Relaxed surfaces of GeHgAg2Te4 (P-42m)

Miller indices refer to the conventional cell with roughly a = 6.3 Å, c = 18.9 Å. A slab's termination, or an adsorbate's site, needn't be the most stable one. Unless it was free, the lattice is the bulk crystal's, which may come from another functional.

A (114) slab (24 Ag, 12 Ge, 12 Hg and 48 Te atoms), relaxed in r2SCAN+rVV10 with the first 36 atoms held:
96
Lattice="8.9454 0 0 0 26.132 0 0 0 27.2782" pbc="T T F"
Ge 0 3.205 11.522
Ag 4.473 3.205 11.522
Te 2.351 9.673 11.462
Te 6.594 9.673 11.462
Te 0 13.579 11.905
Ag 2.236 6.974 11.994
Ag 6.709 6.974 11.994
Te 4.473 13.422 12.072
Hg 0 10.821 12.54
Ge 4.473 10.821 12.54
Te 2.158 17.372 12.557
Te 6.787 17.372 12.557
Te 0 21.069 13.023
Te 4.473 21.131 12.957
Ag 2.236 14.669 13.086
Ag 6.709 14.669 13.086
Ge 0 18.438 13.558
Ag 4.473 18.438 13.558
Te 2.282 25.144 13.72
Te 6.664 25.144 13.72
Te 0 2.793 14.096
Te 4.473 2.686 14.211
Hg 2.236 22.356 14.17
Hg 6.709 22.356 14.17
Te 2.121 6.611 14.722
Te 6.824 6.611 14.722
Ag 0 0.142 14.782
Ge 4.473 0.143 14.783
Te 4.473 10.517 15.165
Ag 2.236 3.912 15.255
Ag 6.709 3.912 15.255
Te 0 10.36 15.332
Ge 0 7.759 15.8
Hg 4.473 7.759 15.8
Te 2.315 14.31 15.817
Te 6.631 14.31 15.817
Te 2.451 5.722 6.885
Te 6.495 5.722 6.885
Te 4.473 9.216 7.468
Te 2.064 13.003 8.008
Te 6.882 13.003 8.008
Ag 0 6.425 8.11
Ge 4.473 6.784 8.266
Hg 2.253 3.758 8.641
Hg 6.693 3.758 8.641
Te 0 16.457 8.611
Te 4.473 16.677 8.739
Te 0 9.07 8.753
Ag 2.393 10.425 8.796
Ag 6.552 10.425 8.796
Te 2.356 20.353 9.158
Te 6.59 20.353 9.158
Hg 4.473 13.946 9.281
Ge 0 13.961 9.303
Te 4.473 23.856 9.526
Te 0 24.076 9.539
Ag 2.167 17.66 9.794
Ag 6.779 17.66 9.794
Ag 0 21.391 10.224
Ge 4.473 21.309 10.26
Te 2.101 1.893 10.52
Te 6.845 1.893 10.52
Te 0 5.719 10.843
Te 4.473 5.922 10.76
Hg 2.226 24.643 10.973
Hg 6.719 24.643 10.973
Te 0 17.677 16.229
Te 4.473 18.004 16.26
Ag 2.285 11.574 16.551
Ag 6.66 11.574 16.551
Ge 4.473 15.356 16.948
Hg 2.108 19.315 16.857
Hg 6.837 19.315 16.857
Te 2.084 22.04 17.024
Te 6.861 22.04 17.024
Ag 0 14.958 17.268
Ag 4.473 23.205 17.311
Te 4.473 25.891 17.326
Te 0 25.636 17.499
Ag 2.15 1.075 17.862
Ag 6.795 1.075 17.862
Te 2.49 3.733 18.063
Te 6.456 3.733 18.063
Ag 2.258 9.157 18.212
Ag 6.687 9.157 18.212
Hg 0 4.763 18.382
Te 0 7.613 18.378
Ge 0 23.15 18.473
Te 4.473 7.602 18.636
Ge 0 13.03 19.221
Ag 4.473 12.975 19.258
Te 2.149 11.579 19.421
Te 6.797 11.579 19.421
Te 4.473 15.646 19.436
Ge 4.473 5.01 19.516
Te 0 15.367 20.001

A (221) slab (30 Ag, 15 Ge, 15 Hg and 60 Te atoms), relaxed in r2SCAN+rVV10 with the first 44 atoms held:
120
Lattice="8.9454 0 0 4.4727 38.3564 0 0 0 25.3186" pbc="T T F"
Hg 6.709 27.594 10.715
Hg 11.182 27.594 10.715
Te 2.191 10.127 10.916
Te 6.755 10.127 10.916
Ag 4.473 11.668 11.097
Ge 8.945 11.668 11.097
Te 4.473 32.308 11.19
Te 8.945 32.29 11.346
Ag 6.709 33.896 11.455
Ag 11.182 33.896 11.455
Te 2.121 16.31 11.642
Te 6.824 16.31 11.642
Hg 4.473 17.874 11.826
Ge 8.945 17.874 11.826
Te 8.945 0.274 11.895
Te 4.473 0.247 12.124
Ag 2.236 1.852 12.196
Ag 6.709 1.852 12.196
Te 6.787 22.628 12.384
Te 11.103 22.628 12.384
Ag 4.473 24.08 12.554
Ge 8.945 24.08 12.554
Te 8.945 6.448 12.69
Te 4.473 6.438 12.781
Hg 2.236 8.155 12.936
Hg 6.709 8.155 12.936
Te 6.755 29.045 13.137
Te 11.136 29.045 13.137
Ag 4.473 30.586 13.318
Ge 8.945 30.586 13.318
Te 8.945 12.869 13.411
Te 4.473 12.851 13.567
Ag 2.236 14.457 13.676
Ag 6.709 14.457 13.676
Te 6.824 35.227 13.863
Te 11.067 35.227 13.863
Hg 4.473 36.792 14.047
Ge 8.945 36.792 14.047
Te 8.945 19.191 14.116
Te 4.473 19.165 14.345
Ag 6.709 20.77 14.418
Ag 11.182 20.77 14.418
Te 2.315 3.189 14.605
Te 6.631 3.189 14.605
Te 2.522 16.612 7.259
Te 6.423 16.612 7.259
Te 8.945 0.232 7.56
Ge 4.473 18.339 7.596
Te 6.564 23.005 7.593
Te 11.327 23.005 7.593
Te 4.473 1.009 7.799
Te 4.473 7.152 7.778
Hg 8.945 17.56 7.95
Te 8.945 6.7 8.243
Ge 4.473 24.034 8.534
Te 6.55 29.379 8.483
Te 11.341 29.379 8.483
Ag 1.948 1.772 8.56
Ag 6.998 1.772 8.56
Ag 8.945 23.781 8.691
Hg 2.267 8.175 8.968
Hg 6.678 8.175 8.968
Te 8.945 13.108 8.972
Te 4.473 13.348 8.961
Te 6.574 35.608 9.311
Te 11.317 35.608 9.311
Ag 2.201 14.738 9.359
Ag 6.745 14.738 9.359
Ag 8.945 30.332 9.465
Ge 4.473 30.519 9.461
Hg 8.945 37.224 9.554
Ge 4.473 37.13 9.707
Te 4.473 19.789 9.792
Te 8.945 19.642 9.86
Ag 6.774 21.395 9.899
Ag 11.117 21.395 9.899
Ag 4.473 5.562 10.026
Te 2.255 3.84 10.234
Te 6.69 3.84 10.234
Ge 8.945 5.141 10.364
Te 4.473 25.818 10.415
Te 8.945 25.812 10.528
Ge 4.473 4.613 14.756
Te 8.945 25.408 14.817
Ag 8.945 4.757 15.009
Te 4.473 25.455 14.956
Te 2.191 9.716 15.309
Te 6.754 9.716 15.309
Hg 6.811 27.24 15.408
Hg 11.08 27.24 15.408
Ag 6.757 33.01 15.356
Ag 11.134 33.01 15.356
Ge 4.473 11.086 15.495
Hg 8.945 16.874 15.684
Te 8.945 31.474 15.729
Te 4.473 31.681 15.842
Ag 2.44 0.87 15.949
Ag 6.505 0.87 15.949
Ag 8.945 11.576 15.85
Te 2.461 15.757 16.145
Te 6.485 15.757 16.145
Ag 8.945 23.058 16.211
Ge 4.473 23.258 16.272
Ge 4.473 17.592 16.542
Te 8.945 37.553 16.508
Te 4.473 38.178 16.464
Hg 2.17 7.323 16.68
Hg 6.775 7.323 16.68
Te 6.544 22.016 16.979
Te 11.347 22.016 16.979
Te 4.473 5.766 17.113
Ag 8.945 29.216 17.33
Ag 2.097 13.332 17.371
Ag 6.848 13.332 17.371
Te 8.945 5.941 17.517
Te 4.473 11.993 17.874
Te 6.481 28.255 17.91
Te 11.41 28.255 17.91
Ge 4.473 30.083 18.034
Te 8.945 12.097 18.48

A (112) slab (18 Ag, 9 Ge, 9 Hg and 36 Te atoms), relaxed in r2SCAN+rVV10 with the first 28 atoms held:
72
Lattice="8.9454 0 0 0 21.0433 0 0 0 26.5417" pbc="T T F"
Te 2.121 12.012 11.248
Te 6.824 12.012 11.248
Ag 2.236 17.265 11.245
Ag 6.709 17.265 11.245
Te 0 8.189 11.837
Ge 0 13.438 11.918
Hg 4.473 13.438 11.918
Te 4.473 8.122 11.979
Ag 2.236 9.611 12.591
Ag 6.709 9.611 12.591
Te 2.282 4.477 12.651
Te 6.664 4.477 12.651
Te 4.473 0.425 13.168
Te 0 0.386 13.251
Ag 0 5.881 13.31
Ge 4.473 5.881 13.31
Hg 2.236 1.966 13.942
Hg 6.709 1.966 13.942
Te 2.158 17.77 13.953
Te 6.787 17.77 13.953
Te 0 13.962 14.508
Ge 0 19.094 14.574
Ag 4.473 19.094 14.574
Te 4.473 13.864 14.716
Te 2.351 10.111 15.297
Te 6.594 10.111 15.297
Ag 2.236 15.364 15.293
Ag 6.709 15.364 15.293
Te 2.517 13.539 7.204
Te 6.428 13.539 7.204
Te 0 9.677 7.783
Ge 4.473 15.172 7.936
Te 4.473 9.861 8.018
Hg 0 14.25 8.165
Te 2.108 6.256 8.43
Te 6.837 6.256 8.43
Ag 2.175 11.132 8.611
Ag 6.77 11.132 8.611
Te 4.473 2.203 9.122
Te 0 2.23 9.238
Ag 4.473 7.419 9.285
Ge 0 7.566 9.305
Hg 2.201 3.787 9.821
Hg 6.745 3.787 9.821
Te 2.383 19.663 9.773
Te 6.562 19.663 9.773
Te 4.473 15.842 10.523
Ag 0 20.85 10.511
Ge 4.473 21.008 10.513
Te 0 15.713 10.617
Te 4.473 6.246 15.899
Ge 4.473 11.489 15.959
Te 0 6.006 16.142
Ag 2.154 7.593 16.17
Ag 6.791 7.593 16.17
Hg 0 11.667 16.196
Ag 4.473 3.706 16.71
Te 2.084 2.532 16.764
Te 6.861 2.532 16.764
Te 0 19.406 17.226
Te 4.473 19.23 17.412
Hg 2.356 20.941 17.366
Hg 6.589 20.941 17.366
Ge 0 3.978 17.878
Te 2.446 15.728 18.065
Te 6.499 15.728 18.065
Ag 0 16.804 18.056
Te 4.473 11.488 18.522
Ag 2.293 13.097 18.597
Ag 6.652 13.097 18.597
Te 0 11.729 18.924
Ge 4.473 17.033 19.244

A (223) slab (30 Ag, 15 Ge, 15 Hg and 60 Te atoms), relaxed in r2SCAN+rVV10 with the first 48 atoms held:
120
Lattice="8.9454 0 0 4.4727 40.3888 0 0 0 24.5652" pbc="T T F"
Te 2.315 3.028 10.484
Te 6.631 3.028 10.484
Te 2.121 16.48 10.48
Te 6.824 16.48 10.48
Te 6.664 30.06 10.522
Te 11.227 30.06 10.522
Ge 4.473 4.408 10.97
Ag 8.945 4.408 10.97
Hg 4.473 17.965 11.004
Ge 8.945 17.965 11.004
Ge 4.473 31.523 11.037
Ag 8.945 31.523 11.037
Te 8.945 12.734 11.449
Te 4.473 26.081 11.443
Te 8.945 39.684 11.419
Te 8.945 26.05 11.529
Te 4.473 12.682 11.597
Te 4.473 39.607 11.635
Ag 2.236 0.769 12.06
Ag 6.709 0.769 12.06
Ag 2.236 14.225 12.057
Ag 6.709 14.225 12.057
Hg 6.709 27.691 12.058
Hg 11.182 27.691 12.058
Te 2.282 9.123 12.631
Te 6.664 9.123 12.631
Te 6.787 22.48 12.594
Te 11.103 22.48 12.594
Te 6.594 35.931 12.59
Te 11.297 35.931 12.59
Ge 4.473 10.586 13.147
Ag 8.945 10.586 13.147
Ag 4.473 23.859 13.08
Ge 8.945 23.859 13.08
Ge 4.473 37.417 13.113
Hg 8.945 37.417 13.113
Te 8.945 18.746 13.528
Te 4.473 5.143 13.552
Te 8.945 5.113 13.638
Te 4.473 32.186 13.558
Te 4.473 18.67 13.745
Te 8.945 32.134 13.706
Hg 2.236 6.754 14.168
Hg 6.709 6.754 14.168
Ag 6.709 20.22 14.169
Ag 11.182 20.22 14.169
Ag 6.709 33.676 14.167
Ag 11.182 33.676 14.167
Te 8.945 27.465 7.086
Te 4.473 0.019 7.182
Te 8.945 13.539 7.233
Te 4.473 27.1 7.258
Te 4.473 14.083 7.413
Te 8.945 0.747 7.457
Te 2.17 10.377 8.339
Te 6.776 10.377 8.339
Te 6.619 23.782 8.333
Te 11.272 23.782 8.333
Hg 6.715 28.365 8.32
Hg 11.176 28.365 8.32
Te 6.832 37.185 8.324
Te 11.059 37.185 8.324
Ag 2.479 1.357 8.389
Ag 6.467 1.357 8.389
Ag 2.085 14.76 8.411
Ag 6.861 14.76 8.411
Ag 8.945 25.263 8.802
Hg 4.473 38.749 8.844
Ag 4.473 11.85 8.943
Ge 4.473 25.061 8.933
Ge 8.945 11.671 9.028
Ge 8.945 38.572 9.009
Te 4.473 6.456 9.348
Te 8.945 6.513 9.253
Te 8.945 19.932 9.338
Te 4.473 33.378 9.279
Te 4.473 20.215 9.409
Te 8.945 33.728 9.496
Hg 2.174 8.05 9.925
Hg 6.772 8.05 9.925
Ag 6.791 21.537 9.974
Ag 11.1 21.537 9.974
Ag 6.597 34.987 9.99
Ag 11.293 34.987 9.99
Hg 8.945 16.198 14.627
Ag 4.473 29.722 14.595
Te 2.031 1.588 14.718
Te 6.914 1.588 14.718
Ag 4.473 2.667 14.665
Te 2.475 15.066 14.725
Te 6.47 15.066 14.725
Te 6.863 28.546 14.794
Te 11.028 28.546 14.794
Ag 2.296 12.528 15.522
Ag 6.649 12.528 15.522
Ge 8.945 3.133 15.603
Hg 6.678 25.948 15.637
Hg 11.213 25.948 15.637
Ge 8.945 30.235 15.596
Ag 6.686 39.466 15.627
Ag 11.205 39.466 15.627
Te 4.473 10.968 15.707
Ge 4.473 16.759 15.661
Te 8.945 24.296 15.727
Te 4.473 37.904 15.692
Te 4.473 24.313 15.843
Te 8.945 38.008 15.871
Te 8.945 11.169 16.002
Ag 4.473 8.388 16.543
Ag 8.945 21.591 16.53
Ge 8.945 8.724 16.65
Hg 4.473 35.191 16.671
Te 2.465 20.537 16.904
Te 6.481 20.537 16.904
Te 6.989 34.115 16.893
Te 10.902 34.115 16.893
Te 2.035 7.262 17.051
Te 6.91 7.262 17.051
Ge 4.473 22.075 17.609
Ge 8.945 35.873 17.551

A (223) slab (30 Ag, 15 Ge, 15 Hg and 60 Te atoms), relaxed in r2SCAN+rVV10 with the first 48 atoms held:
120
Lattice="8.9454 0 0 4.4727 40.3888 0 0 0 24.4164" pbc="T T F"
Te 4.473 17.26 10.248
Te 8.945 3.657 10.272
Te 8.945 30.7 10.278
Te 4.473 3.627 10.358
Te 4.473 30.648 10.426
Te 8.945 17.184 10.464
Hg 2.236 5.268 10.887
Hg 6.709 5.268 10.887
Ag 2.236 18.734 10.888
Ag 6.709 18.734 10.888
Ag 6.709 32.191 10.886
Ag 11.182 32.191 10.886
Te 2.315 0.056 11.423
Te 6.631 0.056 11.423
Te 2.121 13.508 11.419
Te 6.824 13.508 11.419
Te 6.664 27.088 11.46
Te 11.227 27.088 11.46
Ge 4.473 1.436 11.909
Ag 8.945 1.436 11.909
Hg 4.473 14.994 11.942
Ge 8.945 14.994 11.942
Ge 4.473 28.551 11.975
Ag 8.945 28.551 11.975
Te 8.945 9.762 12.387
Te 4.473 23.109 12.381
Te 8.945 36.712 12.357
Te 4.473 9.71 12.535
Te 8.945 23.079 12.467
Te 4.473 36.635 12.574
Ag 2.236 11.253 12.995
Ag 6.709 11.253 12.995
Hg 6.709 24.719 12.997
Hg 11.182 24.719 12.997
Ag 6.709 38.185 12.998
Ag 11.182 38.185 12.998
Te 6.787 19.508 13.532
Te 11.103 19.508 13.532
Te 6.594 32.959 13.528
Te 11.297 32.959 13.528
Te 2.282 6.151 13.569
Te 6.664 6.151 13.569
Ag 4.473 20.887 14.018
Ge 8.945 20.887 14.018
Ge 4.473 7.614 14.085
Ag 8.945 7.614 14.085
Ge 4.473 34.445 14.051
Hg 8.945 34.445 14.051
Te 2.091 1.423 7.03
Te 6.854 1.423 7.03
Te 2.475 14.63 7.217
Te 6.471 14.63 7.217
Te 6.868 28.252 7.157
Te 11.023 28.252 7.157
Ge 4.473 16.183 7.862
Te 8.945 10.823 8.139
Te 4.473 24.332 8.148
Te 8.945 37.787 8.072
Ge 8.945 2.142 8.181
Hg 8.945 15.503 8.202
Te 8.945 24.362 8.219
Ag 4.473 29.022 8.247
Ge 8.945 29.136 8.296
Ag 4.473 1.499 8.462
Te 4.473 11.1 8.528
Te 4.473 38.412 8.675
Ag 7.013 39.582 8.798
Ag 10.878 39.582 8.798
Ag 2.127 12.37 8.891
Ag 6.818 12.37 8.891
Hg 6.736 25.819 8.907
Hg 11.155 25.819 8.907
Te 2.096 7.497 9.165
Te 6.849 7.497 9.165
Te 2.385 20.919 9.158
Te 6.561 20.919 9.158
Te 6.869 34.408 9.192
Te 11.022 34.408 9.192
Hg 4.473 35.871 9.744
Ag 8.945 22.14 9.843
Ge 4.473 22.291 9.823
Ag 4.473 8.728 9.928
Ge 8.945 8.917 9.92
Ge 8.945 35.879 9.861
Hg 2.185 3.602 14.53
Hg 6.761 3.602 14.53
Te 8.945 15.59 14.515
Te 4.473 29.096 14.517
Te 4.473 2.048 14.571
Ag 2.242 17.061 14.585
Ag 6.704 17.061 14.585
Ag 6.763 30.517 14.598
Ag 11.128 30.517 14.598
Te 8.945 1.964 14.689
Te 4.473 15.582 14.719
Te 8.945 28.971 14.747
Ag 4.473 26.613 15.53
Hg 8.945 12.963 15.551
Te 2.491 11.855 15.715
Te 6.455 11.855 15.715
Te 6.486 38.91 15.699
Te 11.404 38.91 15.699
Ag 8.945 39.938 15.682
Te 6.868 25.45 15.751
Te 11.023 25.45 15.751
Ag 2.053 9.226 16.361
Ag 6.893 9.226 16.361
Hg 6.598 22.825 16.508
Hg 11.293 22.825 16.508
Ag 6.569 36.328 16.45
Ag 11.322 36.328 16.45
Te 4.473 7.864 16.61
Ge 4.473 13.562 16.558
Te 8.945 21.24 16.6
Ge 8.945 27.041 16.621
Te 4.473 34.634 16.62
Ge 4.473 40.348 16.739
Te 8.945 35.1 16.76
Te 8.945 7.611 16.858
Te 4.473 21.221 16.875

A (112) slab (18 Ag, 9 Ge, 9 Hg and 36 Te atoms), relaxed in r2SCAN+rVV10 with the first 28 atoms held:
72
Lattice="8.9454 0 0 0 21.0433 0 0 0 26.4038" pbc="T T F"
Te 0 17.765 11.04
Ge 0 1.853 11.107
Ag 4.473 1.853 11.107
Te 4.473 17.667 11.248
Te 2.351 13.914 11.83
Te 6.594 13.914 11.83
Ag 2.236 19.167 11.826
Ag 6.709 19.167 11.826
Te 4.473 10.09 12.418
Hg 0 15.339 12.499
Ge 4.473 15.339 12.499
Te 0 10.023 12.56
Te 2.191 6.378 13.232
Te 6.755 6.378 13.232
Ag 2.236 11.512 13.172
Ag 6.709 11.512 13.172
Te 0 2.326 13.749
Te 4.473 2.288 13.832
Ge 0 7.782 13.891
Ag 4.473 7.782 13.891
Hg 2.236 3.867 14.523
Hg 6.709 3.867 14.523
Te 2.315 19.672 14.534
Te 6.631 19.672 14.534
Te 4.473 15.863 15.089
Ag 0 20.995 15.155
Ge 4.473 20.995 15.155
Te 0 15.766 15.297
Te 0 18.744 6.763
Te 2.072 15.436 7.665
Te 6.874 15.436 7.665
Te 4.473 11.508 8.292
Ag 1.418 20.229 8.421
Ag 7.527 20.229 8.421
Ge 0 16.824 8.547
Hg 4.473 16.285 8.81
Te 2.361 8.152 8.984
Te 6.584 8.152 8.984
Ag 2.452 13.118 9.144
Ag 6.493 13.118 9.144
Te 0 11.957 9.633
Te 0 4.075 9.721
Te 4.473 4.192 9.726
Ag 0 9.208 9.892
Ge 4.473 9.456 9.878
Hg 2.286 5.71 10.413
Hg 6.66 5.71 10.413
Te 2.18 0.548 10.525
Te 6.766 0.548 10.525
Hg 4.473 13.258 15.904
Te 2.071 11.93 15.961
Te 6.874 11.93 15.961
Ag 2.238 17.333 16.107
Ag 6.707 17.333 16.107
Te 0 7.995 16.522
Ge 0 13.534 16.636
Te 4.473 7.799 16.734
Ag 2.301 9.364 16.755
Ag 6.644 9.364 16.755
Ag 0 5.431 17.286
Te 2.391 4.241 17.361
Te 6.554 4.241 17.361
Te 4.473 20.936 17.831
Hg 2.22 1.578 17.929
Hg 6.725 1.578 17.929
Ag 4.473 18.053 17.961
Te 0 21.019 17.97
Ge 4.473 5.743 18.43
Te 2 17.152 18.847
Te 6.946 17.152 18.847
Te 0 14.23 19.029
Ge 0 18.747 19.684
